Relaxed surfaces of CsPbI3 (Pm-3m)

Miller indices refer to the conventional cell with roughly a = 6.3 Å. A slab's termination, or an adsorbate's site, needn't be the most stable one. Unless it was free, the lattice is the bulk crystal's, which may come from another functional.

A (310) slab (6 Cs, 18 I and 6 Pb atoms), relaxed in r2SCAN+rVV10 with the first 12 atoms held:
30
Lattice="6.2689 0 0 0 19.8239 0 0 0 28.2744" pbc="T T F"
I 0 8.921 12.155
I 0 18.833 12.155
Cs 3.134 5.947 13.146
Pb 0 15.859 13.146
I 3.134 15.859 13.146
I 0 2.974 14.137
I 0 12.886 14.137
Cs 3.134 0 15.128
Pb 0 9.912 15.128
I 3.134 9.912 15.128
I 0 6.938 16.12
I 0 16.85 16.12
I 0 0.263 8.179
Pb 0 7.872 9.361
I 3.134 8.342 9.354
Cs 3.134 18.006 9.762
I 0 14.727 10.231
I 0 5.145 10.466
Pb 0 1.765 10.749
I 3.134 1.902 11.239
Cs 3.134 12.163 11.705
Pb 0 3.671 17.02
I 3.134 4.121 17.083
Cs 3.134 14.075 17.125
I 0 0.763 17.735
I 0 10.583 18.127
Cs 3.134 8.007 18.27
I 3.134 17.631 18.913
Pb 0 17.361 19.114
I 0 14.435 19.583

A (110) slab (4 Cs, 12 I and 4 Pb atoms), relaxed in r2SCAN+rVV10 with the first 12 atoms held:
20
Lattice="6.2689 0 0 0 8.8655 0 0 0 34.1111" pbc="T T F"
I 0 2.216 12.623
I 0 6.649 12.623
Pb 0 0 14.839
I 3.134 0 14.839
Cs 3.134 4.433 14.839
I 0 2.216 17.056
I 0 6.649 17.056
Cs 3.134 0 19.272
Pb 0 4.433 19.272
I 3.134 4.433 19.272
I 0 2.216 21.488
I 0 6.649 21.488
I 0 7.46 8.61
Pb 0 4.91 10.161
I 3.134 4.559 10.497
Cs 3.134 8.767 10.869
Cs 3.134 4.334 23.242
I 3.134 0.126 23.614
Pb 0 0.477 23.95
I 0 3.027 25.501

A (100) slab (6 Cs, 18 I and 6 Pb atoms), relaxed in r2SCAN+rVV10 with the first 16 atoms held:
30
Lattice="6.2689 0 0 0 12.5378 0 0 0 35.1866" pbc="T T F"
Pb 0 0 14.459
I 3.134 0 14.459
I 0 3.134 14.459
Pb 0 6.269 14.459
I 3.134 6.269 14.459
I 0 9.403 14.459
I 0 0 17.593
Cs 3.134 3.134 17.593
I 0 6.269 17.593
Cs 3.134 9.403 17.593
Pb 0 0 20.728
I 3.134 0 20.728
I 0 3.134 20.728
Pb 0 6.269 20.728
I 3.134 6.269 20.728
I 0 9.403 20.728
Pb 0 12.181 8.522
I 3.134 12.475 8.57
I 0 9.412 9.427
I 0 0.871 11.269
I 0 5.951 11.376
Cs 3.134 9.268 11.706
Cs 3.134 3.299 11.813
Cs 3.134 9.568 23.374
Cs 3.134 2.999 23.481
I 0 12.22 23.811
I 0 7.139 23.918
I 0 3.143 25.76
I 3.134 6.207 26.616
Pb 0 5.912 26.665
